Relaxed point defects in Ti5VC4 (C2/m)

Each is one defect in a periodic cell, named by the atoms that it adds and removes. Nearby atoms may have rearranged, and its site needn't be the most stable one. Unless it was free, the lattice is the bulk crystal's, which may come from another functional.

O in place of one C atom (C39OTi50V10), relaxed in r2SCAN:
100
Lattice="5.0463 -7.6339 5.8473 5.0463 7.6339 5.8473 -13.1047 0 0.0022" pbc="T T T"
Ti -13.096 0 0.004
Ti -8.893 0 1.088
O -6.939 0 1.41
C -0.396 -1.521 1.468
C -0.396 1.521 1.468
Ti -4.96 0 2.032
Ti 1.63 -1.521 2.062
Ti 1.63 1.521 2.062
C -2.824 -3.051 2.361
C -9.357 -1.526 2.407
C -2.848 0 2.355
C -9.357 1.526 2.407
C -2.824 3.051 2.361
V -0.755 -3.053 2.923
V -0.766 0 2.916
V -0.755 3.053 2.923
V -7.325 -1.653 3.038
V -7.325 1.653 3.038
C -5.262 -1.53 3.449
C -5.262 1.53 3.449
C 1.31 -3.049 3.471
C 1.31 0 3.473
C 1.31 3.049 3.471
Ti -3.131 -4.576 3.777
Ti -9.696 -3.063 3.811
Ti -3.148 -1.522 3.774
Ti -9.675 0 3.816
Ti -3.148 1.522 3.774
Ti -9.696 3.063 3.811
Ti -3.131 4.576 3.777
C -1.117 -4.566 4.368
C -7.653 -3.053 4.397
C -1.127 -1.524 4.371
C -7.647 0 4.364
C -1.127 1.524 4.371
C -7.653 3.053 4.397
C -1.117 4.566 4.368
Ti -5.633 -6.114 4.811
Ti 0.884 -4.574 4.808
Ti -5.618 -3.065 4.814
Ti 0.879 -1.523 4.81
Ti -5.654 0 4.796
Ti 0.879 1.523 4.81
Ti -5.618 3.065 4.814
Ti 0.884 4.574 4.808
Ti -5.633 6.114 4.811
Ti -1.501 -6.054 5.786
Ti -1.525 -3.039 5.838
Ti -1.524 0 5.841
Ti -1.525 3.039 5.838
Ti -1.501 6.054 5.786
Ti -8.04 -4.58 5.855
Ti 5.056 -1.525 5.884
Ti 5.056 1.525 5.884
Ti -8.04 4.58 5.855
Ti 2.646 -6.106 6.875
Ti -3.914 -4.591 6.902
Ti 2.655 -3.054 6.877
Ti -3.919 -1.527 6.89
Ti 2.649 0 6.883
Ti -3.919 1.527 6.89
Ti 2.655 3.054 6.877
Ti -3.914 4.591 6.902
Ti 2.646 6.106 6.875
C -1.911 -4.6 7.324
C 4.655 -3.056 7.32
C -1.907 -1.531 7.315
C 4.657 0 7.321
C -1.907 1.531 7.315
C 4.655 3.056 7.32
C -1.911 4.6 7.324
Ti 0.11 -4.578 7.891
Ti 6.674 -3.055 7.908
Ti 0.12 -1.525 7.893
Ti 6.677 0 7.915
Ti 0.12 1.525 7.893
Ti 6.674 3.055 7.908
Ti 0.11 4.578 7.891
C -4.325 -3.051 8.238
C 2.226 -1.528 8.215
C -4.324 0 8.238
C 2.226 1.528 8.215
C -4.325 3.051 8.238
V -2.253 -3.024 8.765
V 4.298 -1.526 8.755
V -2.259 0 8.778
V 4.298 1.526 8.755
V -2.253 3.024 8.765
C -0.188 -3.045 9.306
C 6.364 -1.529 9.324
C -0.189 0 9.305
C 6.364 1.529 9.324
C -0.188 3.045 9.306
Ti 1.915 0 9.639
Ti -4.632 -1.529 9.65
Ti -4.632 1.529 9.65
C -2.6 -1.523 10.231
C 3.927 0 10.242
C -2.6 1.523 10.231
Ti 5.933 0 10.659

H in place of one C atom (C39HTi50V10), relaxed in r2SCAN:
100
Lattice="5.0463 -7.6339 5.8473 5.0463 7.6339 5.8473 -13.1047 0 0.0022" pbc="T T T"
Ti -13.066 0.001 0.01
Ti -9.081 0.002 0.989
H -6.953 0.001 1.403
C -0.377 -1.525 1.473
C -0.377 1.527 1.473
Ti -4.875 0.001 2.019
Ti 1.64 -1.525 2.069
Ti 1.64 1.528 2.069
C -2.815 -3.051 2.357
C -9.349 -1.516 2.41
C -2.816 0.001 2.361
C -9.349 1.519 2.41
C -2.815 3.054 2.357
V -0.745 -3.061 2.931
V -0.758 0.002 2.918
V -0.745 3.064 2.931
V -7.331 -1.633 3.034
V -7.331 1.636 3.035
C -5.255 -1.516 3.432
C -5.254 1.518 3.432
C 1.312 -3.054 3.481
C 1.319 0.002 3.488
C 1.312 3.057 3.481
Ti -3.134 -4.572 3.777
Ti -9.695 -3.059 3.814
Ti -3.136 -1.524 3.773
Ti -9.66 0.002 3.793
Ti -3.136 1.526 3.773
Ti -9.695 3.062 3.814
Ti -3.134 4.575 3.776
C -1.118 -4.574 4.377
C -7.648 -3.036 4.39
C -1.118 -1.527 4.376
C -7.642 0.001 4.364
C -1.118 1.53 4.376
C -7.648 3.038 4.39
C -1.118 4.576 4.377
Ti -5.645 -6.095 4.804
Ti 0.886 -4.574 4.817
Ti -5.608 -3.053 4.809
Ti 0.888 -1.524 4.812
Ti -5.636 0.001 4.772
Ti 0.888 1.527 4.812
Ti -5.608 3.055 4.809
Ti 0.886 4.577 4.817
Ti -5.645 6.097 4.804
Ti -1.525 -6.055 5.802
Ti -1.528 -3.044 5.843
Ti -1.522 0.001 5.844
Ti -1.528 3.046 5.843
Ti -1.525 6.057 5.802
Ti -8.028 -4.57 5.854
Ti 5.068 -1.517 5.884
Ti 5.068 1.52 5.884
Ti -8.028 4.572 5.854
Ti 2.677 -6.103 6.875
Ti -3.93 -4.609 6.903
Ti 2.664 -3.049 6.88
Ti -3.918 -1.531 6.891
Ti 2.652 0.001 6.888
Ti -3.918 1.534 6.892
Ti 2.664 3.052 6.88
Ti -3.93 4.612 6.903
Ti 2.677 6.105 6.875
C -1.913 -4.606 7.313
C 4.663 -3.048 7.326
C -1.906 -1.532 7.315
C 4.66 0.001 7.329
C -1.906 1.535 7.315
C 4.663 3.05 7.326
C -1.913 4.609 7.312
Ti 0.116 -4.594 7.887
Ti 6.679 -3.05 7.916
Ti 0.121 -1.526 7.895
Ti 6.68 0.002 7.93
Ti 0.121 1.528 7.895
Ti 6.679 3.053 7.916
Ti 0.116 4.597 7.887
C -4.323 -3.055 8.237
C 2.226 -1.523 8.22
C -4.323 0.002 8.237
C 2.226 1.526 8.22
C -4.323 3.058 8.237
V -2.25 -3.051 8.752
V 4.293 -1.519 8.773
V -2.259 0.002 8.778
V 4.293 1.521 8.773
V -2.25 3.054 8.753
C -0.185 -3.057 9.296
C 6.364 -1.523 9.339
C -0.19 0.001 9.308
C 6.364 1.526 9.339
C -0.185 3.059 9.296
Ti 1.907 0.001 9.649
Ti -4.627 -1.531 9.654
Ti -4.627 1.534 9.654
C -2.605 -1.526 10.231
C -2.605 1.528 10.232
C 3.915 0.002 10.267
Ti 5.92 0.002 10.685

B in place of one C atom (BC39Ti50V10), relaxed in r2SCAN:
100
Lattice="5.0463 -7.6339 5.8473 5.0463 7.6339 5.8473 -13.1047 0 0.0022" pbc="T T T"
Ti -13.09 0 0.006
Ti -9.051 0 1.017
C -0.388 -1.526 1.472
B -6.958 0 1.46
C -0.388 1.526 1.472
Ti 1.624 -1.531 2.065
Ti -4.871 0 2.061
Ti 1.624 1.531 2.065
C -2.818 -3.053 2.372
C -9.378 -1.531 2.392
C -2.801 0 2.387
C -9.378 1.531 2.392
C -2.818 3.053 2.372
V -0.75 -3.057 2.925
V -7.316 -1.538 2.939
V -0.747 0 2.926
V -7.316 1.538 2.939
V -0.75 3.057 2.925
C 1.313 -3.057 3.474
C -5.233 -1.528 3.469
C 1.316 0 3.48
C -5.233 1.528 3.469
C 1.313 3.057 3.474
Ti -3.134 -4.578 3.785
Ti -9.686 -3.057 3.8
Ti -3.124 -1.533 3.795
Ti -9.683 0 3.795
Ti -3.124 1.533 3.795
Ti -9.686 3.057 3.8
Ti -3.134 4.578 3.785
C -1.11 -4.573 4.372
C -7.662 -3.056 4.383
C -1.107 -1.527 4.381
C -7.664 0 4.384
C -1.107 1.527 4.381
C -7.662 3.056 4.383
C -1.11 4.573 4.372
Ti -5.663 -6.1 4.804
Ti 0.894 -4.582 4.81
Ti -5.654 -3.053 4.81
Ti 0.894 -1.53 4.814
Ti -5.655 0 4.8
Ti 0.894 1.53 4.814
Ti -5.654 3.053 4.81
Ti 0.894 4.582 4.81
Ti -5.663 6.1 4.804
Ti -1.512 -6.079 5.822
Ti -1.51 -3.05 5.849
Ti -1.51 3.05 5.849
Ti -1.512 6.079 5.822
Ti -8.053 -4.582 5.853
Ti -8.054 -1.525 5.852
Ti -1.507 0 5.851
Ti -8.054 1.525 5.852
Ti -8.053 4.582 5.853
Ti 2.661 -6.107 6.886
Ti -3.914 -4.587 6.89
Ti 2.65 -3.052 6.884
Ti -3.908 -1.526 6.89
Ti 2.648 0 6.887
Ti -3.908 1.526 6.89
Ti 2.65 3.052 6.884
Ti -3.914 4.587 6.89
Ti 2.661 6.107 6.886
C -1.905 -4.576 7.314
C 4.654 -3.052 7.317
C -1.904 -1.526 7.319
C 4.652 0 7.316
C -1.904 1.526 7.319
C 4.654 3.052 7.317
C -1.905 4.576 7.314
Ti 0.12 -4.586 7.901
Ti 6.673 -3.052 7.906
Ti 0.118 -1.525 7.903
Ti 6.673 0 7.907
Ti 0.118 1.525 7.903
Ti 6.673 3.052 7.906
Ti 0.12 4.586 7.901
C -4.326 -3.053 8.229
C 2.226 -1.525 8.224
C -4.326 0 8.23
C 2.226 1.525 8.224
C -4.326 3.053 8.229
V -2.26 -3.062 8.768
V 4.293 -1.526 8.769
V -2.259 0 8.774
V 4.293 1.526 8.769
V -2.26 3.062 8.768
C -0.192 -3.057 9.31
C 6.359 -1.524 9.32
C -0.194 0 9.318
C 6.359 1.524 9.32
C -0.192 3.057 9.31
Ti -4.637 -1.526 9.644
Ti 1.913 0 9.639
Ti -4.637 1.526 9.644
C -2.618 -1.527 10.228
C 3.932 0 10.22
C -2.618 1.527 10.228
Ti 5.929 0 10.662

N in place of one C atom (C39NTi50V10), relaxed in r2SCAN:
100
Lattice="5.0463 -7.6339 5.8473 5.0463 7.6339 5.8473 -13.1047 0 0.0022" pbc="T T T"
Ti -8.943 0.002 1.034
C -0.398 -1.522 1.466
C -6.941 0.001 1.473
C -0.398 1.525 1.466
Ti 1.626 -1.508 2.053
Ti -4.921 0.001 2.068
Ti 1.626 1.511 2.053
C -2.817 -3.049 2.392
C -9.373 -1.52 2.375
C -2.816 0.001 2.391
C -9.373 1.523 2.375
C -2.817 3.052 2.392
V -0.749 -3.049 2.926
V -7.306 -1.523 2.925
V -0.769 0.002 2.913
V -7.306 1.526 2.925
V -0.749 3.052 2.926
N 1.32 0.002 3.436
C 1.317 -3.035 3.459
C -5.237 -1.524 3.481
C -5.237 1.526 3.481
C 1.317 3.038 3.458
Ti -3.128 -4.575 3.805
Ti -9.681 -3.05 3.788
Ti -3.124 -1.524 3.807
Ti -9.68 0.002 3.787
Ti -3.124 1.526 3.807
Ti -9.681 3.053 3.788
Ti -3.128 4.577 3.805
C -1.1 -4.574 4.383
C -7.666 -3.051 4.379
C -1.091 -1.52 4.382
C -7.671 0.002 4.379
C -1.091 1.523 4.382
C -7.666 3.054 4.379
C -1.1 4.576 4.383
Ti -5.665 -6.104 4.815
Ti 0.907 -4.564 4.804
Ti -5.665 -3.049 4.816
Ti 0.923 -1.489 4.779
Ti -5.669 0.001 4.817
Ti 0.923 1.493 4.779
Ti -5.665 3.051 4.816
Ti 0.907 4.567 4.804
Ti -5.665 6.106 4.815
Ti 5.038 -4.579 5.846
Ti 5.035 -1.526 5.847
Ti 5.035 1.529 5.847
Ti 5.038 4.582 5.846
Ti -1.492 -6.105 5.853
Ti -1.484 -3.048 5.854
Ti -1.489 0.001 5.855
Ti -1.484 3.051 5.854
Ti -1.492 6.107 5.853
Ti 2.639 -6.106 6.894
Ti -3.901 -4.584 6.886
Ti 2.637 -3.057 6.896
Ti -3.895 -1.528 6.884
Ti 2.636 0.001 6.898
Ti -3.895 1.531 6.884
Ti 2.637 3.059 6.896
Ti -3.901 4.587 6.886
Ti 2.639 6.108 6.894
C -1.896 -4.58 7.319
C 4.646 -3.055 7.317
C -1.893 -1.526 7.321
C 4.647 0.001 7.317
C -1.893 1.529 7.321
C 4.646 3.058 7.317
C -1.896 4.583 7.319
Ti 0.121 -4.584 7.915
Ti 6.67 -3.06 7.897
Ti 0.125 -1.53 7.913
Ti 6.67 0.002 7.899
Ti 0.125 1.532 7.913
Ti 6.67 3.063 7.897
Ti 0.121 4.587 7.914
C -4.324 -3.055 8.221
C 2.228 -1.529 8.239
C -4.324 0.001 8.219
C 2.228 1.531 8.239
C -4.324 3.058 8.221
V -2.257 -3.055 8.773
V 4.296 -1.527 8.774
V -2.256 0.001 8.772
V 4.296 1.53 8.774
V -2.257 3.058 8.773
C -0.191 -3.055 9.327
C 6.362 -1.53 9.313
C -0.19 0.001 9.326
C 6.362 1.533 9.313
C -0.191 3.058 9.327
Ti -4.637 -1.527 9.633
Ti 1.918 0.001 9.649
Ti -4.637 1.53 9.633
C -2.619 -1.526 10.225
C 3.944 0.001 10.231
C -2.619 1.529 10.225
Ti 5.949 0.001 10.655
Ti 10.081 0.002 11.684

Si in place of one C atom (C39SiTi50V10, net moment 2.2 μB), relaxed in r2SCAN:
100
Lattice="5.0463 -7.6339 5.8473 5.0463 7.6339 5.8473 -13.1047 0 0.0022" pbc="T T T"
Ti -13.01 0 0.03
Ti -9.366 0 1.002
Si -7.057 0 1.397
C -0.366 -1.518 1.48
C -0.366 1.518 1.48
Ti 1.624 -1.541 2.112
Ti -4.789 0 2.067
Ti 1.624 1.541 2.112
C -2.767 0 2.38
C -9.397 -1.543 2.453
C -9.397 1.543 2.453
V -0.743 -3.049 2.918
V -0.742 0 2.93
V -0.743 3.049 2.918
V -7.33 -1.647 3.035
V -7.33 1.647 3.035
C 1.312 -3.06 3.504
C -5.227 -1.537 3.456
C 1.315 0 3.532
C -5.227 1.537 3.456
C 1.312 3.06 3.504
Ti -3.142 -4.563 3.734
Ti -3.142 4.563 3.734
Ti -9.687 -3.071 3.842
Ti -3.122 -1.542 3.776
Ti -9.673 0 3.834
Ti -3.122 1.542 3.776
Ti -9.687 3.071 3.842
C -1.12 -4.528 4.327
C -1.12 4.528 4.327
C -7.641 -3.076 4.415
C -1.118 -1.523 4.378
C -7.651 0 4.417
C -1.118 1.523 4.378
C -7.641 3.076 4.415
Ti -5.626 -6.096 4.776
Ti 0.88 -4.575 4.82
Ti -5.598 -3.072 4.805
Ti 0.873 -1.533 4.841
Ti -5.626 0 4.789
Ti 0.873 1.533 4.841
Ti -5.598 3.072 4.805
Ti 0.88 4.575 4.82
Ti -5.626 6.096 4.776
Ti -1.528 -5.954 5.692
Ti -1.528 5.954 5.692
Ti -1.559 -3.028 5.835
Ti -1.549 0 5.843
Ti -1.559 3.028 5.835
Ti -8 -4.591 5.872
Ti -8.007 -1.526 5.888
Ti -8.007 1.526 5.888
Ti -8 4.591 5.872
Ti 2.696 -6.116 6.865
Ti -3.955 -4.598 6.915
Ti 2.679 -3.056 6.859
Ti -3.946 -1.523 6.907
Ti 2.675 0 6.869
Ti -3.946 1.523 6.907
Ti 2.679 3.056 6.859
Ti -3.955 4.598 6.915
Ti 2.696 6.116 6.865
C -1.93 -4.552 7.309
C 4.676 -3.057 7.321
C -1.926 -1.523 7.312
C 4.672 0 7.324
C -1.926 1.523 7.312
C 4.676 3.057 7.321
C -1.93 4.552 7.309
Ti 0.112 -4.591 7.864
Ti 6.685 -3.049 7.932
Ti 0.117 -1.52 7.869
Ti 6.683 0 7.94
Ti 0.117 1.52 7.869
Ti 6.685 3.049 7.932
Ti 0.112 4.591 7.864
C 2.231 -4.59 8.173
C 2.227 -1.525 8.186
C 2.227 1.525 8.186
C 2.231 4.59 8.173
C -4.325 -3.05 8.261
C -4.325 0 8.266
C -4.325 3.05 8.261
V 4.301 -1.533 8.741
V 4.301 1.533 8.741
V -2.259 -3.041 8.76
V -2.262 0 8.779
V -2.259 3.041 8.76
C -0.187 -3.056 9.266
C -0.192 0 9.277
C -0.187 3.056 9.266
C 6.363 -1.522 9.352
C 6.363 1.522 9.352
Ti 1.913 0 9.618
Ti -4.629 -1.522 9.677
Ti -4.629 1.522 9.677
C -2.595 -1.521 10.238
C 3.92 0 10.186
C -2.595 1.521 10.238
Ti 5.888 0 10.681
